Relaxed structures from a DFT study of the Y adatom on Al/Y-terminated D019 Al3Y(0001)

They can include metastable forms and reference structures, such as a clean host or a free molecule. Learned potentials proposed many of the starting structures, and made any amorphous part.

A slab (Al45Y16), relaxed in r2SCAN with the first 24 atoms held:
61
Lattice="0 -10.9106 0 9.4488 5.4553 0 0 0 24" pbc="T T F"
Y 0 -7.274 6.5
Al 3.15 -7.036 6.5
Al 1.781 -4.665 6.5
Al 4.518 -4.665 6.5
Al 8.08 -4.665 6.5
Y 3.15 -1.818 6.5
Al 0 -1.58 6.5
Al 6.299 -1.581 6.5
Al 1.369 0.79 6.5
Al 4.93 0.79 6.5
Al 7.668 0.79 6.5
Y 6.299 3.637 6.5
Al 0 -9.33 8.784
Al 1.781 -6.245 8.784
Al 4.518 -6.246 8.784
Al 3.15 -3.875 8.784
Y 0 -3.637 8.784
Y 6.299 -3.637 8.784
Al 1.369 -0.79 8.784
Al 4.931 -0.79 8.784
Al 7.668 -0.79 8.784
Al 6.299 1.581 8.784
Y 3.15 1.818 8.784
Al 8.08 4.665 8.784
Al 8.074 -4.662 11.049
Al 0 -1.588 11.049
Al 1.375 0.794 11.049
Y 0 -7.266 11.054
Al 3.147 -7.034 11.07
Al 1.784 -4.664 11.07
Al 4.517 -4.669 11.07
Y 3.157 -1.823 11.054
Al 6.302 -1.578 11.07
Al 4.931 0.787 11.07
Al 7.665 0.791 11.07
Y 6.292 3.633 11.054
Al 0 -9.317 13.303
Y 0 -3.615 13.31
Y 6.318 -3.648 13.311
Al 1.381 -0.797 13.304
Y 3.131 1.807 13.31
Al 8.068 4.658 13.303
Al 1.769 -6.26 13.374
Al 4.536 -6.249 13.374
Al 3.144 -3.859 13.374
Al 4.914 -0.793 13.374
Al 7.68 -0.804 13.374
Al 6.305 1.598 13.374
Y -0.001 -7.355 15.652
Al 3.139 -7.014 15.68
Al 1.806 -4.668 15.679
Al 4.504 -4.687 15.68
Y 3.081 -1.779 15.652
Al 6.311 -1.557 15.68
Al 4.945 0.769 15.679
Al 7.643 0.789 15.68
Y 6.369 3.677 15.653
Y 9.448 5.456 15.845
Al 6.918 -3.994 16.46
Al 0.001 -2.921 16.46
Al 2.529 1.459 16.46

A slab (Al45Y16), relaxed in r2SCAN with the first 24 atoms held:
61
Lattice="0 -10.9106 0 9.4488 5.4553 0 0 0 24" pbc="T T F"
Y 0 -7.274 6.5
Al 3.15 -7.036 6.5
Al 1.781 -4.665 6.5
Al 4.518 -4.665 6.5
Al 8.08 -4.665 6.5
Y 3.15 -1.818 6.5
Al 0 -1.58 6.5
Al 6.299 -1.581 6.5
Al 1.369 0.79 6.5
Al 4.93 0.79 6.5
Al 7.668 0.79 6.5
Y 6.299 3.637 6.5
Al 0 -9.33 8.784
Al 1.781 -6.245 8.784
Al 4.518 -6.246 8.784
Al 3.15 -3.875 8.784
Y 0 -3.637 8.784
Y 6.299 -3.637 8.784
Al 1.369 -0.79 8.784
Al 4.931 -0.79 8.784
Al 7.668 -0.79 8.784
Al 6.299 1.581 8.784
Y 3.15 1.818 8.784
Al 8.08 4.665 8.784
Al 1.804 -4.684 11.038
Al 4.495 -4.684 11.038
Al 8.108 -4.676 11.038
Al 0.005 -1.551 11.038
Al 6.295 -1.551 11.038
Al 7.641 0.78 11.038
Y 0.005 -7.276 11.079
Al 3.15 -7.08 11.108
Y 3.15 -1.813 11.079
Al 1.407 0.812 11.108
Al 4.893 0.812 11.108
Y 6.294 3.634 11.079
Y 0 -3.637 13.165
Y 6.3 -3.637 13.165
Al 1.786 -6.186 13.372
Al 4.513 -6.186 13.372
Al 9.4 -3.909 13.372
Al 3.15 -3.842 13.372
Al 1.314 -0.815 13.372
Al 4.985 -0.816 13.372
Al 7.696 -0.806 13.372
Al 6.348 1.546 13.372
Al 8.052 4.649 13.372
Y 3.15 1.818 13.516
Y 0.082 -7.321 15.587
Y 3.149 -1.724 15.588
Y 6.217 3.59 15.587
Al 7.792 -4.57 15.678
Al 1.555 -4.463 15.678
Al 4.744 -4.463 15.678
Al 6.36 -1.878 15.678
Al 7.956 0.886 15.678
Al 9.387 3.578 15.678
Al 3.149 -6.699 15.752
Al 1.077 0.622 15.752
Al 5.222 0.622 15.752
Y 3.15 1.819 17.435

A slab (Al45Y16), relaxed in r2SCAN with the first 24 atoms held:
61
Lattice="0 -10.9106 0 9.4488 5.4553 0 0 0 24" pbc="T T F"
Y 0 -7.274 6.5
Al 3.15 -7.036 6.5
Al 1.781 -4.665 6.5
Al 4.518 -4.665 6.5
Al 8.08 -4.665 6.5
Y 3.15 -1.818 6.5
Al 0 -1.58 6.5
Al 6.299 -1.581 6.5
Al 1.369 0.79 6.5
Al 4.93 0.79 6.5
Al 7.668 0.79 6.5
Y 6.299 3.637 6.5
Al 0 -9.33 8.784
Al 1.781 -6.245 8.784
Al 4.518 -6.246 8.784
Al 3.15 -3.875 8.784
Y 0 -3.637 8.784
Y 6.299 -3.637 8.784
Al 1.369 -0.79 8.784
Al 4.931 -0.79 8.784
Al 7.668 -0.79 8.784
Al 6.299 1.581 8.784
Y 3.15 1.818 8.784
Al 8.08 4.665 8.784
Al 3.149 -7.042 11.059
Al 1.776 -4.662 11.059
Al 4.522 -4.664 11.057
Al 8.076 -4.663 11.058
Y 3.156 -1.815 11.069
Y 9.442 -1.815 11.07
Al 0.001 -1.586 11.059
Al 6.299 -1.568 11.054
Al 1.373 0.794 11.059
Al 4.94 0.785 11.055
Al 7.658 0.785 11.055
Y 6.299 3.63 11.07
Y 6.299 -3.631 13.284
Y 3.154 1.816 13.288
Y 9.444 1.816 13.287
Al 1.78 -6.243 13.354
Al 4.517 -6.247 13.354
Al 3.153 -3.874 13.354
Al 9.446 -3.875 13.354
Al 1.369 -0.788 13.354
Al 4.958 -0.774 13.367
Al 7.639 -0.774 13.367
Al 6.299 1.548 13.367
Al 8.081 4.664 13.354
Y 3.177 -1.802 15.579
Y 9.421 -1.802 15.578
Y 6.299 3.604 15.578
Al 3.155 -7.112 15.661
Al 1.713 -4.63 15.661
Al 4.586 -4.62 15.661
Al 8.012 -4.62 15.661
Al 6.299 -1.779 15.707
Al 1.436 0.825 15.661
Al 4.765 0.886 15.706
Al 7.834 0.887 15.706
Al 9.443 3.798 15.661
Y 6.3 -0.004 17.997
